Relaxed structures from a DFT study of these cases:
- P on W's site in W (Im-3m)
- interstitial P in W (Im-3m)

They can include metastable forms and reference structures, such as a clean host or a free molecule. Learned potentials proposed many of the starting structures, and made any amorphous part.

A periodic cell (1 P and 216 W atoms), relaxed in r2SCAN:
217
Lattice="-9.507 9.507 9.507 9.507 -9.507 9.507 9.507 9.507 -9.507" pbc="T T T"
W 7.909 7.909 -7.91
W 11.091 7.91 -7.886
W 7.91 11.091 -7.886
W 9.45 9.45 -6.258
W 11.091 4.749 -4.749
W 7.904 7.904 -4.731
W 11.091 7.904 -4.717
W 4.749 11.091 -4.749
W 7.904 11.091 -4.717
W 6.339 6.339 -3.167
W 9.504 6.327 -3.158
W 12.679 6.327 -3.158
W 6.327 9.504 -3.158
W 6.327 12.679 -3.158
W 9.497 9.497 -3.14
W 7.92 1.584 -1.586
W 11.091 1.584 -1.585
W 14.263 1.584 -1.586
W 7.923 4.749 -1.584
W 11.091 4.747 -1.582
W 14.26 4.749 -1.584
W 4.767 4.767 -1.597
W 1.584 7.92 -1.586
W 4.749 7.923 -1.584
W 7.917 7.917 -1.577
W 11.091 7.915 -1.573
W 1.584 11.091 -1.585
W 4.747 11.091 -1.582
W 7.915 11.091 -1.573
W 1.584 14.263 -1.586
W 4.749 14.26 -1.584
W 6.339 0.005 0
W 9.505 0.004 0
W 12.677 0.004 0
W 15.844 0.005 0
P 1.584 1.584 0
W 3.222 3.222 0
W 6.339 3.164 0
W 9.505 3.165 0
W 12.677 3.165 0
W 15.844 3.164 0
W 0.005 6.339 0
W 3.164 6.339 0
W 6.336 6.336 0
W 9.504 6.33 0
W 12.679 6.33 0
W 0.004 9.505 0
W 3.165 9.505 0
W 6.33 9.504 0
W 9.503 9.503 0
W 0.004 12.677 0
W 3.165 12.677 0
W 6.33 12.679 0
W 0.005 15.844 0
W 3.164 15.844 0
W 4.767 -1.598 1.597
W 7.923 -1.58 1.584
W 11.091 -1.578 1.582
W 14.26 -1.58 1.584
W 4.765 1.584 1.621
W 7.92 1.584 1.586
W 11.091 1.584 1.585
W 14.263 1.584 1.586
W 7.923 4.749 1.584
W 11.091 4.747 1.582
W 14.26 4.749 1.584
W -1.598 4.767 1.597
W 1.584 4.765 1.621
W 4.767 4.767 1.597
W -1.58 7.923 1.584
W 1.584 7.92 1.586
W 4.749 7.923 1.584
W 7.917 7.917 1.577
W 11.091 7.915 1.573
W -1.578 11.091 1.582
W 1.584 11.091 1.585
W 4.747 11.091 1.582
W 7.915 11.091 1.573
W -1.58 14.26 1.584
W 1.584 14.263 1.586
W 4.749 14.26 1.584
W 1.584 1.584 2.136
W 9.497 9.497 3.14
W 9.504 -3.158 3.158
W 12.679 -3.158 3.158
W 3.226 -0.057 3.249
W 6.349 -0.002 3.177
W 9.509 0.004 3.168
W 12.674 0.004 3.168
W 15.833 -0.002 3.177
W -0.057 3.226 3.249
W 3.226 3.226 3.249
W 6.349 3.171 3.177
W 9.509 3.165 3.168
W 12.674 3.165 3.168
W 15.833 3.171 3.177
W -0.002 6.349 3.177
W 3.171 6.349 3.177
W 6.339 6.339 3.167
W 9.504 6.327 3.158
W 12.679 6.327 3.158
W -3.158 9.504 3.158
W 0.004 9.509 3.168
W 3.165 9.509 3.168
W 6.327 9.504 3.158
W -3.158 12.679 3.158
W 0.004 12.674 3.168
W 3.165 12.674 3.168
W 6.327 12.679 3.158
W -0.002 15.833 3.177
W 3.171 15.833 3.177
W 11.091 -1.58 4.749
W 11.091 4.749 4.749
W 7.904 7.904 4.731
W 11.091 7.904 4.717
W -1.58 11.091 4.749
W 4.749 11.091 4.749
W 7.904 11.091 4.717
W 4.772 -1.603 4.776
W 7.927 -1.58 4.753
W 14.256 -1.58 4.753
W 4.772 1.584 4.79
W 7.927 1.584 4.758
W 11.091 1.584 4.753
W 7.927 4.749 4.753
W 14.256 4.749 4.753
W -1.603 4.772 4.776
W 1.584 4.772 4.79
W 4.772 4.772 4.776
W -1.58 7.927 4.753
W 1.584 7.927 4.758
W 4.749 7.927 4.753
W 1.584 11.091 4.753
W -1.58 14.256 4.753
W 4.749 14.256 4.753
W 1.584 1.584 4.868
W 6.337 -3.168 6.34
W 9.505 -3.158 6.33
W 12.677 -3.158 6.33
W 6.349 -0.003 6.349
W 9.511 0.002 6.339
W 12.672 0.002 6.339
W 6.349 3.172 6.349
W 9.511 3.167 6.339
W 12.672 3.167 6.339
W -3.168 6.337 6.34
W -0.003 6.349 6.349
W 3.172 6.349 6.349
W 6.337 6.337 6.34
W 9.505 6.327 6.33
W 12.677 6.327 6.33
W -3.158 9.505 6.33
W 0.002 9.511 6.339
W 3.167 9.511 6.339
W 6.327 9.505 6.33
W 9.45 9.45 6.258
W -3.158 12.677 6.33
W 0.002 12.672 6.339
W 3.167 12.672 6.339
W 6.327 12.677 6.33
W 3.179 -0.01 6.367
W -0.01 3.179 6.367
W 3.179 3.179 6.367
W 7.909 -4.74 7.91
W 11.091 -4.741 7.886
W 4.759 -1.59 7.93
W 7.927 -1.584 7.923
W 1.584 1.584 7.943
W 4.761 1.584 7.934
W 7.929 1.584 7.925
W -1.59 4.759 7.93
W 1.584 4.761 7.934
W 4.759 4.759 7.93
W 7.927 4.753 7.923
W -4.74 7.909 7.91
W -1.584 7.927 7.923
W 1.584 7.929 7.925
W 4.753 7.927 7.923
W 7.909 7.909 7.91
W 11.091 7.91 7.886
W -4.741 11.091 7.886
W 7.91 11.091 7.886
W 9.454 -6.285 9.507
W 6.34 -3.171 9.507
W 3.173 -0.004 9.507
W 6.346 -0.003 9.507
W -0.004 3.173 9.507
W 3.173 3.173 9.507
W 6.346 3.172 9.507
W -3.171 6.34 9.507
W -0.003 6.346 9.507
W 3.172 6.346 9.507
W 6.34 6.34 9.507
W -6.285 9.454 9.507
W 9.454 9.454 9.507
W 4.759 -1.59 11.083
W 1.584 1.584 11.07
W 4.761 1.584 11.08
W -1.59 4.759 11.083
W 1.584 4.761 11.08
W 4.759 4.759 11.083
W 3.179 -0.01 12.647
W -0.01 3.179 12.647
W 3.179 3.179 12.647
W 6.337 -3.168 12.674
W -3.168 6.337 12.674
W 6.337 6.337 12.674
W 1.584 1.584 14.146
W 4.772 -1.603 14.238
W 4.772 1.584 14.224
W -1.603 4.772 14.238
W 1.584 4.772 14.224
W 4.772 4.772 14.238
W 3.226 -0.057 15.765
W -0.057 3.226 15.765
W 3.226 3.226 15.765
W 1.584 1.584 16.878

A periodic cell (1 P and 215 W atoms), relaxed in r2SCAN:
216
Lattice="-9.507 9.507 9.507 9.507 -9.507 9.507 9.507 9.507 -9.507" pbc="T T T"
W 7.928 7.928 -7.928
W 6.345 6.345 -6.345
W 9.507 6.344 -6.344
W 6.344 9.507 -6.344
W 4.753 4.753 -4.753
W 7.924 4.757 -4.757
W 11.09 4.757 -4.757
W 4.757 7.924 -4.757
W 7.922 7.922 -4.752
W 4.757 11.09 -4.757
W 3.162 3.162 -3.162
W 6.334 3.169 -3.169
W 9.507 3.169 -3.169
W 12.68 3.169 -3.169
W 3.169 6.334 -3.169
W 6.338 6.338 -3.173
W 9.507 6.337 -3.17
W 3.169 9.507 -3.169
W 6.337 9.507 -3.17
W 3.169 12.68 -3.169
W 1.579 1.579 -1.579
W 4.755 1.585 -1.585
W 7.921 1.584 -1.584
W 11.093 1.584 -1.584
W 14.259 1.585 -1.585
W 4.75 4.75 -1.583
W 1.585 4.755 -1.585
W 7.921 4.753 -1.586
W 11.093 4.753 -1.586
W 1.584 7.921 -1.584
W 4.753 7.921 -1.586
W 7.923 7.923 -1.586
W 1.584 11.093 -1.584
W 4.753 11.093 -1.586
W 1.585 14.259 -1.585
P 0 0 0
W 3.171 0 0
W 6.328 0 0
W 9.507 0 0
W 12.685 0 0
W 15.843 0 0
W 0 3.171 0
W 3.163 3.163 0
W 6.337 3.17 0
W 9.507 3.169 0
W 12.677 3.17 0
W 0 6.328 0
W 3.17 6.337 0
W 6.338 6.338 0
W 9.507 6.338 0
W 0 9.507 0
W 3.169 9.507 0
W 6.338 9.507 0
W 0 12.685 0
W 3.17 12.677 0
W 0 15.843 0
W 1.579 -1.579 1.579
W 4.755 -1.585 1.585
W 7.921 -1.584 1.584
W 11.093 -1.584 1.584
W 14.259 -1.585 1.585
W -1.579 1.579 1.579
W 1.579 1.579 1.579
W 4.755 1.585 1.585
W 7.921 1.584 1.584
W 11.093 1.584 1.584
W 14.259 1.585 1.585
W 4.75 4.75 1.583
W -1.585 4.755 1.585
W 1.585 4.755 1.585
W 7.921 4.753 1.586
W 11.093 4.753 1.586
W -1.584 7.921 1.584
W 1.584 7.921 1.584
W 4.753 7.921 1.586
W 7.923 7.923 1.586
W -1.584 11.093 1.584
W 1.584 11.093 1.584
W 4.753 11.093 1.586
W -1.585 14.259 1.585
W 1.585 14.259 1.585
W 3.162 -3.162 3.162
W 6.334 -3.169 3.169
W 9.507 -3.169 3.169
W 12.68 -3.169 3.169
W 0 0 3.171
W 3.163 0 3.163
W 6.337 0 3.17
W 9.507 0 3.169
W 12.677 0 3.17
W -3.162 3.162 3.162
W 0 3.163 3.163
W 3.162 3.162 3.162
W 6.334 3.169 3.169
W 9.507 3.169 3.169
W 12.68 3.169 3.169
W -3.169 6.334 3.169
W 0 6.337 3.17
W 3.169 6.334 3.169
W 6.338 6.338 3.173
W 9.507 6.337 3.17
W -3.169 9.507 3.169
W 0 9.507 3.169
W 3.169 9.507 3.169
W 6.337 9.507 3.17
W -3.169 12.68 3.169
W 0 12.677 3.17
W 3.169 12.68 3.169
W 4.75 -1.583 4.75
W 4.75 1.583 4.75
W -1.583 4.75 4.75
W 1.583 4.75 4.75
W 4.753 -4.753 4.753
W 7.924 -4.757 4.757
W 11.09 -4.757 4.757
W 1.585 -1.585 4.755
W 7.921 -1.586 4.753
W 11.093 -1.586 4.753
W -1.585 1.585 4.755
W 1.585 1.585 4.755
W 7.921 1.586 4.753
W 11.093 1.586 4.753
W -4.753 4.753 4.753
W 4.753 4.753 4.753
W 7.924 4.757 4.757
W 11.09 4.757 4.757
W -4.757 7.924 4.757
W -1.586 7.921 4.753
W 1.586 7.921 4.753
W 4.757 7.924 4.757
W 7.922 7.922 4.752
W -4.757 11.09 4.757
W -1.586 11.093 4.753
W 1.586 11.093 4.753
W 4.757 11.09 4.757
W 6.345 -6.345 6.345
W 9.507 -6.344 6.344
W 3.169 -3.169 6.334
W 6.338 -3.173 6.338
W 9.507 -3.17 6.337
W 0 0 6.328
W 3.17 0 6.337
W 6.338 0 6.338
W 9.507 0 6.338
W -3.169 3.169 6.334
W 0 3.17 6.337
W 3.169 3.169 6.334
W 6.338 3.173 6.338
W 9.507 3.17 6.337
W -6.345 6.345 6.345
W -3.173 6.338 6.338
W 0 6.338 6.338
W 3.173 6.338 6.338
W 6.345 6.345 6.345
W 9.507 6.344 6.344
W -6.344 9.507 6.344
W -3.17 9.507 6.337
W 0 9.507 6.338
W 3.17 9.507 6.337
W 6.344 9.507 6.344
W 7.928 -7.928 7.928
W 4.757 -4.757 7.924
W 7.922 -4.752 7.922
W 1.584 -1.584 7.921
W 4.753 -1.586 7.921
W 7.923 -1.586 7.923
W -1.584 1.584 7.921
W 1.584 1.584 7.921
W 4.753 1.586 7.921
W 7.923 1.586 7.923
W -4.757 4.757 7.924
W -1.586 4.753 7.921
W 1.586 4.753 7.921
W 4.757 4.757 7.924
W 7.922 4.752 7.922
W -7.928 7.928 7.928
W -4.752 7.922 7.922
W -1.586 7.923 7.923
W 1.586 7.923 7.923
W 4.752 7.922 7.922
W 7.928 7.928 7.928
W 6.344 -6.344 9.507
W 3.169 -3.169 9.507
W 6.337 -3.17 9.507
W 0 0 9.507
W 3.169 0 9.507
W 6.338 0 9.507
W -3.169 3.169 9.507
W 0 3.169 9.507
W 3.169 3.169 9.507
W 6.337 3.17 9.507
W -6.344 6.344 9.507
W -3.17 6.337 9.507
W 0 6.338 9.507
W 3.17 6.337 9.507
W 6.344 6.344 9.507
W 4.757 -4.757 11.09
W 1.584 -1.584 11.093
W 4.753 -1.586 11.093
W -1.584 1.584 11.093
W 1.584 1.584 11.093
W 4.753 1.586 11.093
W -4.757 4.757 11.09
W -1.586 4.753 11.093
W 1.586 4.753 11.093
W 4.757 4.757 11.09
W 3.169 -3.169 12.68
W 0 0 12.685
W 3.17 0 12.677
W -3.169 3.169 12.68
W 0 3.17 12.677
W 3.169 3.169 12.68
W 1.585 -1.585 14.259
W -1.585 1.585 14.259
W 1.585 1.585 14.259
W 0 0 15.843
